Relaxed structures from a DFT study of these cases:
- pentakis(dimethylamido)tantalum adsorbed on amorphous Si3N4 with 4.3 NH2 and 4.3 NH per nm²
- the reaction N-H* + Ta(NMe2)5 → N-Ta(NMe2)4* + HNMe2 (Ta(NMe2)5 = pentakis(dimethylamido)tantalum) on amorphous Si3N4 with 4.3 NH2 and 4.3 NH per nm²

They can include metastable forms and reference structures, such as a clean host or a free molecule. Learned potentials proposed many of the starting structures, and made any amorphous part.

A slab (C8H51N50Si31Ta), relaxed in r2SCAN+rVV10 with the first 39 atoms held:
141
Lattice="10.7284 0 0 0.5929 10.8538 0 0 0 32.5" pbc="T T F"
H 2.188 4.547 6
H 5.754 2.33 6.18
H 10.494 4.26 6.169
H 3.997 7.335 6.398
H 6.981 8.052 6.418
H 3.483 2.948 6.589
H 6.258 10.457 6.727
H 5.228 4.858 6.786
Si 1.007 4.578 6.898
H 1.956 8.568 7.009
H 10.335 1.802 7.178
N 3.734 6.919 7.282
Si 5.192 1.868 7.478
N 3.711 2.662 7.536
N 8.811 6.255 7.483
H 2.967 10.382 7.474
N 5.474 0.144 7.553
H 8.732 0.884 7.606
H 11.187 8.916 7.608
N 0.959 6.191 7.706
Si 7.428 7.49 7.714
N 8.138 0.096 7.828
Si 4.791 5.75 7.882
Si 2.231 7.385 7.867
N 10.335 8.554 8.019
N 1.193 3.546 8.276
Si 10.277 6.88 8.401
N 3.258 10.443 8.433
Si 10.619 2.415 8.501
N 6.178 6.616 8.522
Si 6.696 0.455 8.708
N 6.376 2.136 8.84
Si 2.89 3.427 8.774
Si 9.291 9.658 8.783
Si 8.696 4.95 8.914
N 7.897 8.588 8.904
N 9.094 3.269 8.985
N 3.942 4.813 9.137
N 2.371 7.853 9.543
Si 2.26 0.796 9.61
N 0.539 1.136 9.553
Si 3.488 9.258 9.629
Si 7.497 3.029 9.838
N 9.785 5.977 9.785
N 7.279 4.742 9.899
N 3.076 2.261 9.997
N 4.989 8.638 10.002
Si 6.65 8.92 10.048
Si 6.433 6.206 10.223
N 7.105 10.536 10.348
N 9.644 10.522 10.316
Si 3.923 5.089 10.825
N 3.422 10.56 10.803
Si 10.526 0.27 10.891
Si 1.971 7.057 11.101
N 7.019 7.605 11.133
N 5.015 6.276 11.24
N 2.299 5.333 11.291
Si 10.005 5.763 11.445
N 7.789 2.454 11.457
Si 8.428 10.337 11.516
Si 3.646 2.452 11.624
N 4.637 3.787 11.6
Si 4.74 7.939 11.609
N 0.963 9.678 11.594
N 11.11 7.046 11.749
N 10.486 4.121 11.782
N 3.058 7.985 12.123
N 4.736 1.274 12.243
Si 4.378 10.711 12.246
N 10.492 1.36 12.258
Si 9.434 2.761 12.269
Si 1.406 4.234 12.359
Si 10.641 8.569 12.41
N 8.958 8.865 12.38
Si 6.455 1.768 12.539
H 5.12 3.999 12.469
N 8.721 6.055 12.54
N 2.207 2.702 12.573
Si 7.882 7.539 12.628
N 5.278 9.292 12.585
Si 2.16 9.354 12.797
N 7.388 0.387 12.908
H 8.548 5.339 13.233
Si 1.271 1.383 13.252
N 2.941 10.818 13.304
H 5.555 9.129 13.544
H 7.857 10.663 13.73
N 6.22 2.894 13.815
N 0.913 8.766 13.841
N 9.079 3.174 13.926
N 1.25 4.809 13.997
H 0.903 5.758 14.081
H 6.571 6.559 14.083
N 7.002 7.487 14.126
H 7.053 3.312 14.216
H 9.839 3.734 14.303
H 4.421 5.596 14.29
H 8.966 2.362 14.524
H 5.501 2.684 14.491
H 2.099 4.727 14.541
H 4.033 7.301 14.537
H 1.045 8.064 14.554
N 0.851 1.618 14.902
H 9.408 8.229 14.948
H 9.74 9.966 15.028
H 3.887 0.435 15.08
C 4.194 6.355 15.057
H 0.688 2.563 15.218
H 5.631 0.218 15.335
H 1.458 1.134 15.547
H 3.242 6.074 15.53
C 9.384 9.1 15.595
C 4.647 0.061 15.774
H 2.918 9.655 15.81
H 5.681 4.4 15.967
N 5.234 6.455 16.062
Ta 6.417 8.104 16.05
N 8.053 9.289 16.111
N 5.009 9.501 16.053
H 10.11 8.947 16.411
C 3.651 9.311 16.55
H 7.752 0.442 16.687
H 4.585 0.654 16.699
C 5.43 5.174 16.705
H 3.461 8.263 16.772
C 8.074 10.328 17.132
H 4.517 4.843 17.223
H 6.242 5.23 17.427
H 3.496 9.889 17.473
H 7.106 10.433 17.621
H 8.936 7.626 17.821
H 8.822 10.103 17.904
N 6.842 7.602 17.965
C 8.152 7.387 18.539
H 4.819 7.457 18.528
H 8.286 6.339 18.846
C 5.815 7.342 18.955
H 5.887 6.325 19.372
H 8.304 8.002 19.438
H 5.91 8.04 19.799

A slab (C8H51N50Si31Ta), relaxed in r2SCAN+rVV10 with the first 39 atoms held:
141
Lattice="10.7284 0 0 0.5929 10.8538 0 0 0 32.5" pbc="T T F"
H 2.188 4.547 6
H 5.754 2.33 6.18
H 10.494 4.26 6.169
H 3.997 7.335 6.398
H 6.981 8.052 6.418
H 3.483 2.948 6.589
H 6.258 10.457 6.727
H 5.228 4.858 6.786
Si 1.007 4.578 6.898
H 1.956 8.568 7.009
H 10.335 1.802 7.178
N 3.734 6.919 7.282
Si 5.192 1.868 7.478
N 3.711 2.662 7.536
N 8.811 6.255 7.483
H 2.967 10.382 7.474
N 5.474 0.144 7.553
H 8.732 0.884 7.606
H 11.187 8.916 7.608
N 0.959 6.191 7.706
Si 7.428 7.49 7.714
N 8.138 0.096 7.828
Si 4.791 5.75 7.882
Si 2.231 7.385 7.867
N 10.335 8.554 8.019
N 1.193 3.546 8.276
Si 10.277 6.88 8.401
N 3.258 10.443 8.433
Si 10.619 2.415 8.501
N 6.178 6.616 8.522
Si 6.696 0.455 8.708
N 6.376 2.136 8.84
Si 2.89 3.427 8.774
Si 9.291 9.658 8.783
Si 8.696 4.95 8.914
N 7.897 8.588 8.904
N 9.094 3.269 8.985
N 3.942 4.813 9.137
N 2.371 7.853 9.543
Si 2.257 0.797 9.612
N 0.535 1.131 9.554
Si 3.485 9.261 9.63
Si 7.498 3.028 9.839
N 9.794 5.968 9.782
N 7.276 4.739 9.894
N 3.073 2.262 9.999
N 4.983 8.638 10.014
Si 6.646 8.916 10.042
Si 6.43 6.201 10.215
N 7.102 10.531 10.349
N 9.643 10.511 10.322
Si 3.923 5.093 10.827
N 3.417 10.561 10.805
Si 10.526 0.263 10.898
Si 1.963 7.06 11.104
N 7.05 7.587 11.09
N 5.018 6.283 11.247
N 2.298 5.337 11.29
Si 10.021 5.748 11.439
N 7.79 2.457 11.459
Si 8.422 10.335 11.521
Si 3.647 2.452 11.627
N 4.635 3.79 11.604
Si 4.709 7.943 11.617
N 0.956 9.671 11.613
N 10.502 4.114 11.788
N 11.104 7.047 11.753
N 3.041 7.982 12.141
N 4.737 1.272 12.243
N 10.496 1.357 12.26
Si 9.441 2.758 12.271
Si 4.374 10.709 12.251
Si 1.419 4.237 12.372
Si 10.631 8.565 12.429
N 8.947 8.862 12.403
Si 6.454 1.773 12.547
H 5.107 4.004 12.48
N 8.729 6.033 12.523
N 2.212 2.702 12.584
Si 7.897 7.513 12.565
N 5.273 9.281 12.594
Si 2.144 9.352 12.827
N 7.391 0.392 12.908
H 8.549 5.328 13.226
Si 1.273 1.383 13.261
N 2.937 10.815 13.309
H 5.496 9.113 13.568
H 7.876 10.678 13.738
N 6.218 2.897 13.826
N 9.085 3.172 13.924
H 6.392 6.584 13.926
N 0.885 8.773 13.866
N 1.272 4.836 14.003
N 6.955 7.436 14.017
H 0.92 5.784 14.073
H 7.056 3.312 14.22
H 9.839 3.738 14.306
H 8.967 2.365 14.529
H 5.515 2.676 14.515
H 2.118 4.768 14.555
H 1.004 8.101 14.609
H 4.22 7.146 14.695
N 0.848 1.611 14.909
H 4.24 5.392 14.947
H 3.843 0.021 15.129
H 6.21 10.84 15.145
H 0.68 2.552 15.234
H 9.429 8.405 15.219
H 9.679 10.145 15.235
C 4.226 6.368 15.462
H 1.46 1.125 15.55
C 5.317 10.658 15.743
H 7.646 5.07 15.81
C 9.357 9.294 15.847
H 3.271 6.44 16.006
Ta 6.768 7.906 15.957
N 5.269 9.283 16.222
N 5.371 6.484 16.348
N 7.999 9.465 16.337
H 9.321 5.198 16.369
H 3.16 9.317 16.393
H 4.725 0.528 16.572
H 7.511 0.687 16.72
C 8.27 5.361 16.655
H 10.078 9.188 16.67
N 8.055 6.752 17.01
C 4.056 9.132 17.006
H 5.15 4.544 17.145
C 7.933 10.588 17.243
H 3.985 8.136 17.437
H 8.052 4.678 17.491
C 5.222 5.591 17.475
H 6.966 10.632 17.738
H 4.029 9.86 17.832
H 4.302 5.809 18.04
H 9.896 6.888 18.032
H 8.714 10.51 18.015
H 6.068 5.685 18.152
C 8.826 7.098 18.182
H 8.714 8.155 18.421
H 8.51 6.515 19.06
